Relaxed point defects in In6Ni13N4PtPd4 (Pmm2)

Each is one defect in a periodic cell, named by the atoms that it adds and removes. Nearby atoms may have rearranged, and its site needn't be the most stable one. Unless it was free, the lattice is the bulk crystal's, which may come from another functional.

One N vacancy (In30N19Ni65Pd20Pt5), relaxed in r2SCAN:
139
Lattice="7.7273 3.8677 0 19.3182 0 0 11.5909 7.7355 -23.4695" pbc="T T T"
In 15.455 7.734 -23.454
In 19.318 7.736 -23.451
In 23.182 7.737 -23.454
In 27.047 7.736 -23.454
In 30.908 7.735 -23.454
Ni 17.381 9.67 -23.458
Ni 21.25 9.675 -23.458
Ni 25.114 9.664 -23.458
Ni 28.983 9.669 -23.458
Ni 32.842 9.67 -23.441
N 17.387 9.672 -21.55
N 21.253 9.668 -21.55
N 25.112 9.67 -21.551
Ni 13.524 7.739 -21.539
Ni 17.38 7.733 -21.545
Ni 21.256 7.737 -21.544
Ni 25.113 7.732 -21.539
Ni 28.978 7.735 -21.541
Ni 19.316 9.676 -21.543
Ni 23.182 9.669 -21.54
Ni 27.049 9.663 -21.543
N 28.977 9.666 -21.55
Ni 30.914 9.668 -21.54
N 32.841 9.669 -21.521
Ni 34.769 9.67 -21.54
In 19.318 7.734 -19.651
In 23.212 7.703 -19.617
In 27.013 7.707 -19.616
In 15.425 7.766 -19.617
In 30.942 7.763 -19.616
Ni 17.379 9.673 -19.632
Ni 21.253 9.67 -19.632
Ni 25.11 9.666 -19.633
Ni 28.984 9.663 -19.632
Ni 32.842 9.669 -19.619
N 17.381 9.672 -17.751
N 21.254 9.673 -17.752
N 25.11 9.663 -17.753
N 28.983 9.664 -17.751
Ni 13.529 7.712 -17.744
Ni 17.385 7.732 -17.742
Ni 21.252 7.736 -17.741
Ni 28.977 7.734 -17.733
Ni 25.107 7.756 -17.743
Ni 19.317 9.668 -17.732
Ni 23.182 9.669 -17.729
Ni 27.047 9.669 -17.731
Ni 30.886 9.662 -17.744
Ni 34.796 9.674 -17.744
Ni 25.114 5.8 -16.014
Ni 9.679 5.808 -15.889
Ni 13.532 5.784 -15.89
Ni 17.379 5.816 -15.89
Ni 21.231 5.793 -15.889
In 19.318 7.734 -15.786
In 23.212 7.699 -15.822
In 27.009 7.706 -15.822
In 15.425 7.769 -15.823
In 30.946 7.762 -15.822
Pt 11.589 5.809 -13.875
Pt 15.455 5.8 -13.891
Pt 19.32 5.792 -13.875
Pt 23.177 5.798 -13.885
Pt 27.05 5.803 -13.885
Pd 13.525 7.734 -13.869
Pd 17.379 7.732 -13.862
Pd 21.258 7.737 -13.862
Pd 25.111 7.734 -13.869
Pd 28.977 7.734 -13.874
Pd 9.655 5.801 -11.765
Pd 13.524 5.803 -11.765
Pd 17.385 5.799 -11.766
Pd 21.254 5.801 -11.765
Pd 25.114 5.801 -11.771
In 15.455 3.87 -11.737
In 15.453 7.732 -11.737
In 19.318 7.735 -11.742
In 27.047 7.735 -11.736
In 30.908 7.735 -11.736
Pd 9.659 3.867 -9.642
Pd 13.522 3.869 -9.641
Pd 17.386 3.868 -9.641
Pd 21.249 3.868 -9.638
Pd 25.113 3.868 -9.64
Pd 11.589 5.801 -9.644
Pd 15.454 5.802 -9.64
Pd 19.319 5.803 -9.644
Pd 23.182 5.802 -9.643
Pd 27.044 5.801 -9.643
In 7.727 3.869 -7.715
In 11.59 3.869 -7.715
In 15.454 3.868 -7.715
In 19.317 3.868 -7.715
In 23.181 3.868 -7.715
Ni 13.52 5.802 -7.579
Ni 17.388 5.801 -7.578
Ni 21.25 5.805 -7.578
Ni 25.113 5.801 -7.577
Ni 28.975 5.8 -7.577
Ni 3.863 1.934 -5.722
N 5.795 1.935 -5.718
Ni 7.727 1.935 -5.726
N 9.659 1.935 -5.718
Ni 11.591 1.935 -5.724
N 13.523 1.935 -5.717
Ni 15.454 1.934 -5.723
N 17.386 1.935 -5.717
Ni 19.318 1.936 -5.722
N 21.25 1.935 -5.716
Ni 9.658 3.869 -5.721
Ni 13.523 3.869 -5.723
Ni 17.386 3.869 -5.721
Ni 21.25 3.869 -5.722
Ni 25.114 3.869 -5.722
Ni 5.797 1.937 -3.821
Ni 9.658 1.935 -3.821
Ni 13.524 1.936 -3.821
Ni 17.387 1.937 -3.82
Ni 21.251 1.936 -3.817
In 7.728 3.869 -3.813
In 11.591 3.869 -3.814
In 15.454 3.869 -3.815
In 19.318 3.869 -3.813
In 23.182 3.869 -3.813
Ni 3.862 1.934 -1.896
N 5.794 1.934 -1.895
Ni 7.726 1.933 -1.896
N 9.659 1.936 -1.895
Ni 11.591 1.935 -1.898
N 13.523 1.933 -1.895
Ni 15.456 1.936 -1.897
N 17.388 1.935 -1.895
Ni 19.32 1.934 -1.896
N 21.25 1.935 -1.89
Ni 9.66 3.87 -1.895
Ni 13.524 3.867 -1.897
Ni 17.385 3.87 -1.896
Ni 21.25 3.867 -1.894
Ni 25.114 3.868 -1.898
